Relaxed crystal structures

CsAgSiCl6 (P-1), relaxed in r2SCAN+rVV10:
{"group": "P-1", "cell": {"a": 5.066, "b": 5.062, "c": 19.77, "alpha": 87.65, "beta": 94.97, "gamma": 90.65}, "sites": [["Cs", "2i", 0.299, 0.2277, 0.1447], ["Ag", "2i", 0.766, 0.7422, 0.0483], ["Si", "2i", 0.2068, 0.0251, 0.3694], ["Cl", "2i", 0.2498, 0.7502, 0.0001], ["Cl", "2i", 0.8088, 0.7224, 0.175], ["Cl", "2i", 0.4194, 0.8147, 0.3086], ["Cl", "2i", 0.9645, 0.2655, 0.3085], ["Cl", "2i", 0.4546, 0.2465, 0.4303], ["Cl", "2i", 0.9969, 0.7826, 0.4287]]}

CsAgSiCl6 (P-1), relaxed in r2SCAN:
{"group": "P-1", "cell": {"a": 5.146, "b": 5.144, "c": 20.579, "alpha": 85.77, "beta": 92.89, "gamma": 90.56}, "sites": [["Cs", "2i", 0.2774, 0.2084, 0.1406], ["Ag", "2i", 0.7589, 0.7364, 0.0456], ["Si", "2i", 0.2246, 0.0434, 0.3682], ["Cl", "2i", 0.2499, 0.7501, 0], ["Cl", "2i", 0.7838, 0.7012, 0.1681], ["Cl", "2i", 0.4393, 0.8415, 0.3096], ["Cl", "2i", 0.9926, 0.2858, 0.3096], ["Cl", "2i", 0.4603, 0.252, 0.4268], ["Cl", "2i", 1.0098, 0.7988, 0.4256]]}
